Relaxed structures from a DFT study of a free-standing (111) film of 5 cation layers cut from polar orthorhombic (Pca21) Hf0.5Zr0.5O2; polar axis c, Hf and Zr in alternate planes, with 4 × (O replaced by 2 F) on each face per 45 Å² cell

They can include metastable forms, forms that only their symmetry keeps from distorting, and reference structures, such as a clean host or a free molecule. Many lattices were held, and may come from another functional. Learned potentials proposed many of the starting structures, and made any amorphous part.

A film (16 F, 10 Hf, 32 O and 10 Zr atoms), relaxed in r2SCAN+rVV10:
68
Lattice="7.1419 0 0 3.5415 6.3552 0 0 0 31.1" pbc="T T F"
F 3.419 4.647 6.976
F 5.881 1.743 7.609
F 5.849 4.655 7.921
F 8.093 3.206 8.041
F 8.734 5.714 8.487
F 0.736 0.319 8.59
O 3.619 2.538 8.65
Zr 3.59 4.62 8.85
Hf 5.105 1.338 9.296
Zr 1.859 1.845 9.361
Hf 7.096 4.569 9.458
O 3.374 0.249 9.865
F 6.792 2.477 9.937
O 9.098 3.789 10.171
O 5.105 4.497 10.224
F 6.338 0.048 10.566
O 4.578 2.045 11.235
O 1.565 1.432 11.333
O 7.196 4.612 11.608
Zr 3.481 0.457 12.167
Zr 5.318 3.7 12.25
Hf 8.806 3.396 12.359
O 3.34 4.539 12.406
Hf 7.194 0.269 12.548
O 6.938 2.304 12.96
O 5.428 5.785 13.041
O 5.19 0.134 13.119
O 2.902 2.07 13.407
O 8.204 4.073 14.22
O 5.132 3.522 14.324
O 7.234 0.248 14.632
O 3.364 0.146 15.198
Zr 7.018 2.522 15.202
Zr 8.888 5.731 15.236
Hf 5.236 5.388 15.335
Hf 3.58 2.269 15.358
O 5.396 1.45 15.882
O 3.32 4.3 15.909
O 1.633 2.059 16.046
O 6.452 4.1 16.457
O 4.718 6.028 17.232
O 8.601 5.626 17.264
O 3.682 2.203 17.564
O 6.888 2.099 18.037
Zr 3.421 4.426 18.037
Zr 1.751 1.45 18.146
Hf 5.244 1.023 18.313
O 8.851 3.484 18.522
Hf 7.04 4.328 18.51
O 3.357 0.058 19.169
O 5.07 4.056 19.173
O 9.99 5.887 19.329
F 1.127 1.191 20.139
F 3.205 2.563 20.244
O 5.339 1.499 20.35
O 7.161 3.812 20.549
Hf 6.712 0.042 21.25
Zr 3.423 0.758 21.214
Zr 5.189 3.5 21.243
F 5.315 5.772 21.519
O 3.275 4.442 21.797
O 8.351 5.858 21.926
Hf 8.441 3.773 22.262
F 6.977 1.629 22.417
F 2.152 1.874 22.426
F 4.463 2.09 22.551
F 6.377 4.003 22.88
F 8.643 3.984 24.124

A film (16 F, 10 Hf, 32 O and 10 Zr atoms), relaxed in r2SCAN+rVV10:
68
Lattice="7.1419 0 0 3.5415 6.3552 0 0 0 31.1" pbc="T T F"
F 3.353 4.768 6.982
F 6.008 1.616 7.676
F 8.137 3.218 8.027
F 5.755 4.446 8.132
F 1.073 0.303 8.42
F 8.631 5.706 8.357
O 3.713 2.67 8.756
Zr 3.554 4.783 8.843
Zr 1.957 1.899 9.333
Hf 5.214 1.311 9.382
Hf 7.231 4.617 9.473
O 3.427 0.274 9.904
F 6.767 2.631 9.957
O 9.106 3.866 10.152
O 6.501 0.047 10.378
F 5.081 4.694 10.362
O 1.627 1.522 11.304
O 4.622 2.109 11.275
O 7.187 4.609 11.596
Zr 3.482 0.495 12.186
Hf 7.163 0.257 12.377
Hf 8.821 3.418 12.358
Zr 5.357 3.686 12.357
O 3.369 4.514 12.412
O 6.961 2.283 12.962
O 5.412 5.811 12.979
O 5.21 0.112 13.075
O 2.927 2.093 13.423
O 8.209 4.064 14.222
O 5.167 3.535 14.351
O 7.242 0.236 14.61
O 3.389 0.137 15.152
Zr 7.049 2.494 15.198
Zr 8.93 5.732 15.21
Hf 5.242 5.425 15.34
Hf 3.593 2.261 15.373
O 5.409 1.447 15.872
O 3.337 4.291 15.906
O 1.655 2.026 16.052
O 6.462 4.092 16.458
O 8.625 5.624 17.245
O 4.739 6.023 17.241
O 3.698 2.192 17.567
O 6.904 2.082 18.034
Zr 3.434 4.418 18.032
Zr 1.769 1.446 18.166
Hf 5.261 1.007 18.31
O 8.861 3.479 18.51
Hf 7.045 4.318 18.491
O 3.371 0.041 19.166
O 5.08 4.042 19.171
O 10 5.871 19.327
F 1.131 1.173 20.145
F 3.206 2.533 20.228
O 5.35 1.48 20.349
O 7.174 3.792 20.544
Zr 3.438 0.737 21.215
Zr 5.208 3.481 21.236
Hf 6.724 0.02 21.25
F 5.329 5.753 21.519
O 3.286 4.418 21.785
O 8.364 5.838 21.927
Hf 8.453 3.753 22.256
F 6.987 1.601 22.423
F 2.164 1.853 22.421
F 4.473 2.074 22.546
F 6.391 3.981 22.877
F 8.659 3.963 24.118

A film (16 F, 10 Hf, 32 O and 10 Zr atoms), relaxed in r2SCAN+rVV10:
68
Lattice="7.1419 0 0 3.5415 6.3552 0 0 0 31.3" pbc="T T F"
F 3.412 4.649 7.014
F 5.876 1.726 7.649
F 5.828 4.631 7.969
F 8.085 3.203 8.081
F 8.725 5.705 8.527
F 0.734 0.313 8.628
O 3.614 2.536 8.685
Zr 3.586 4.617 8.887
Hf 5.096 1.332 9.336
Zr 1.854 1.841 9.397
Hf 7.087 4.566 9.501
O 3.365 0.246 9.896
F 6.782 2.473 9.977
O 9.091 3.781 10.214
O 5.094 4.497 10.272
F 6.329 0.04 10.599
O 4.563 2.041 11.276
O 1.563 1.42 11.368
O 7.19 4.617 11.644
Zr 3.473 0.457 12.216
Zr 5.317 3.693 12.292
Hf 8.796 3.387 12.393
O 3.33 4.536 12.468
Hf 7.193 0.273 12.577
O 6.933 2.307 12.97
O 5.42 5.772 13.094
O 5.187 0.134 13.156
O 2.88 2.066 13.454
O 8.158 4.071 14.247
O 5.159 3.475 14.369
O 7.227 0.306 14.647
Zr 8.913 5.689 15.248
O 3.368 0.151 15.263
Zr 7.005 2.527 15.254
Hf 3.579 2.285 15.409
Hf 5.217 5.397 15.365
O 3.344 4.312 15.843
O 5.385 1.396 16.014
O 1.628 2.154 16.097
O 6.412 4.135 16.508
O 4.484 6.102 17.167
O 8.764 5.399 17.294
O 3.674 2.425 17.586
O 6.863 2.204 18.116
Zr 3.45 4.501 18.098
Hf 5.192 0.971 18.153
Zr 1.778 1.409 18.178
O 3.28 0.041 18.362
Hf 7.006 4.332 18.544
O 8.94 3.45 19.167
O 5.118 4.327 19.272
O 9.968 6.134 19.38
F 4.583 1.798 19.928
O 1.508 1.089 20.198
F 7.577 5.219 20.498
F 6.808 2.904 20.766
Hf 3.691 6.262 21.166
Hf 1.73 2.871 21.281
O 3.302 4.23 21.394
Zr 4.925 2.983 21.671
O 5.629 0.623 22.004
F 5.462 5.305 22.003
O 3.288 1.818 22.12
Zr 7.407 6.213 22.412
F 0.817 1.42 22.528
F 8.104 4.162 22.701
F 5.491 3.106 23.466
F 7.23 6.194 24.286

A film (16 F, 10 Hf, 32 O and 10 Zr atoms), relaxed in r2SCAN+rVV10:
68
Lattice="7.1419 0 0 3.5415 6.3552 0 0 0 32" pbc="T T F"
F 3.368 4.771 6.999
F 6.013 1.619 7.701
F 8.138 3.215 8.057
F 5.76 4.453 8.169
F 1.074 0.31 8.442
F 8.647 5.704 8.378
O 3.723 2.677 8.77
Zr 3.565 4.787 8.859
Hf 5.217 1.317 9.406
Zr 1.973 1.898 9.355
Hf 7.245 4.627 9.504
O 3.436 0.282 9.916
F 6.755 2.647 9.998
O 9.119 3.862 10.178
O 6.499 0.052 10.401
F 5.079 4.717 10.396
O 1.639 1.506 11.325
O 4.596 2.123 11.301
O 7.204 4.63 11.616
Zr 3.485 0.515 12.243
Hf 7.178 0.25 12.387
Hf 8.838 3.417 12.376
Zr 5.374 3.685 12.365
O 3.376 4.521 12.444
O 6.973 2.29 12.936
O 5.426 5.792 13.027
O 5.226 0.151 13.107
O 2.882 2.088 13.488
O 8.186 4.097 14.21
O 5.157 3.465 14.351
O 7.255 0.274 14.611
Zr 7.058 2.464 15.135
O 3.395 0.162 15.22
Zr 8.949 5.726 15.227
Hf 5.245 5.394 15.327
Hf 3.593 2.28 15.483
O 3.375 4.327 15.918
O 5.455 1.435 16.027
O 1.612 2.161 16.116
O 6.46 4.062 16.411
O 8.645 5.488 17.24
O 4.744 6.059 17.186
O 3.633 2.239 17.619
Zr 1.785 1.383 18.23
Zr 3.435 4.581 18.16
Hf 5.284 1.015 18.323
O 6.946 2.188 18.265
Hf 7.132 4.297 18.344
O 6.958 6.307 18.911
O 8.947 3.499 18.981
O 5.179 4.117 19.127
O 10.058 6.098 19.251
O 4.711 1.691 20.249
O 1.787 1.259 20.25
O 7.219 4.389 20.634
Zr 3.47 0.186 21.009
Zr 5.274 3.455 21.131
Hf 8.71 3.013 21.186
O 3.277 4.062 21.251
F 6.827 2.256 21.823
F 5.324 5.553 21.807
F 8.681 6.14 22.262
F 2.93 1.649 22.362
F 8.643 3.778 23.074
F 4.777 3.672 23.201
Hf 3.208 5.074 23.187
F 0.335 0.45 23.549
F 2.954 4.667 25.001

A film (16 F, 10 Hf, 32 O and 10 Zr atoms), relaxed in r2SCAN+rVV10:
68
Lattice="7.1419 0 0 3.5415 6.3552 0 0 0 32" pbc="T T F"
F 3.451 4.655 6.987
F 5.912 1.722 7.632
F 5.861 4.626 7.957
F 8.119 3.203 8.067
F 8.77 5.705 8.515
F 0.767 0.317 8.617
O 3.653 2.54 8.662
Zr 3.628 4.617 8.86
Hf 5.132 1.336 9.32
Zr 1.895 1.842 9.383
Hf 7.129 4.573 9.489
O 3.403 0.251 9.872
F 6.814 2.479 9.967
O 9.133 3.78 10.195
O 5.131 4.507 10.256
F 6.356 0.052 10.592
O 4.58 2.053 11.261
O 1.602 1.415 11.354
O 7.235 4.626 11.627
Zr 3.509 0.475 12.223
Zr 5.355 3.699 12.263
Hf 8.846 3.392 12.377
O 3.369 4.544 12.435
Hf 7.234 0.26 12.555
O 6.97 2.307 12.936
O 5.461 5.763 13.081
O 5.229 0.165 13.153
O 2.885 2.062 13.473
O 8.207 4.098 14.213
O 5.145 3.458 14.332
O 7.273 0.283 14.636
Zr 7.045 2.492 15.141
O 3.392 0.162 15.264
Hf 5.258 5.36 15.335
Zr 8.93 5.723 15.255
Hf 3.597 2.282 15.472
O 3.377 4.333 15.926
O 5.461 1.437 16.035
O 1.608 2.175 16.115
O 6.469 4.061 16.421
O 4.746 6.056 17.193
O 8.643 5.485 17.259
O 3.636 2.244 17.618
Zr 1.79 1.385 18.223
Zr 3.44 4.585 18.168
Hf 5.286 1.023 18.333
O 6.949 2.192 18.274
Hf 7.139 4.298 18.369
O 6.96 6.312 18.918
O 8.953 3.5 18.994
O 5.181 4.117 19.138
O 10.056 6.101 19.26
O 1.788 1.26 20.25
O 4.71 1.696 20.258
O 7.221 4.39 20.638
Zr 3.468 0.19 21.014
Zr 5.273 3.459 21.143
Hf 8.712 3.009 21.192
O 3.276 4.063 21.264
F 6.827 2.259 21.831
F 5.326 5.555 21.812
F 8.676 6.142 22.272
F 2.925 1.65 22.37
F 8.637 3.777 23.081
F 4.775 3.679 23.215
Hf 3.2 5.074 23.199
F 0.331 0.449 23.559
F 2.944 4.667 25.013

A film (16 F, 10 Hf, 32 O and 10 Zr atoms), relaxed in r2SCAN+rVV10:
68
Lattice="7.1419 0 0 3.5415 6.3552 0 0 0 31.5" pbc="T T F"
F 3.421 4.621 6.994
F 5.879 1.701 7.607
F 5.842 4.609 7.934
F 8.094 3.177 8.048
F 8.735 5.677 8.499
F 0.737 0.287 8.595
O 3.621 2.509 8.654
Zr 3.591 4.59 8.868
Hf 5.106 1.306 9.297
Zr 1.861 1.814 9.362
Hf 7.094 4.535 9.469
O 3.373 0.217 9.858
F 6.791 2.442 9.939
O 9.095 3.75 10.187
O 5.104 4.466 10.243
F 6.336 0.012 10.571
O 4.568 2.012 11.235
O 1.577 1.388 11.333
O 7.198 4.597 11.616
Zr 3.473 0.424 12.153
Zr 5.324 3.655 12.271
Hf 8.787 3.35 12.373
O 3.324 4.51 12.458
Hf 7.193 0.26 12.551
O 6.928 2.279 12.908
O 5.182 0.107 13.122
O 5.424 5.751 13.058
O 2.899 2.032 13.413
O 8.162 4.014 14.244
O 5.174 3.45 14.346
O 7.228 0.276 14.63
O 3.376 0.125 15.222
Zr 8.906 5.67 15.172
Hf 3.594 2.247 15.344
Hf 5.22 5.384 15.299
Zr 7.023 2.513 15.384
O 3.353 4.288 15.83
O 5.374 1.368 15.968
O 1.697 2.119 16.088
O 6.391 4.147 16.471
O 8.704 5.438 17.219
O 4.619 6.073 17.162
O 3.7 2.316 17.6
O 6.941 2.162 17.867
Zr 3.423 4.454 17.986
Hf 5.237 0.967 18.125
Zr 1.817 1.38 18.206
Hf 7.055 4.338 18.483
O 3.399 0.041 18.763
O 8.966 3.491 18.988
O 5.034 4.175 19.149
O 10.012 6.044 19.259
F 5.57 1.766 20.064
O 1.262 1.341 20.199
O 7.045 3.996 20.516
Hf 7.083 0.101 21.097
F 3.523 1.88 21.137
Hf 8.688 3.123 21.287
Zr 5.125 3.545 21.284
O 3.158 4.385 21.309
O 5.265 5.632 21.898
F 5.305 0.225 22.121
F 6.97 1.988 22.107
Zr 3.326 0.207 22.644
F 7.757 4.504 22.757
F 2.077 1.879 22.964
F 4.809 2.927 23.095
F 3.354 0.12 24.506
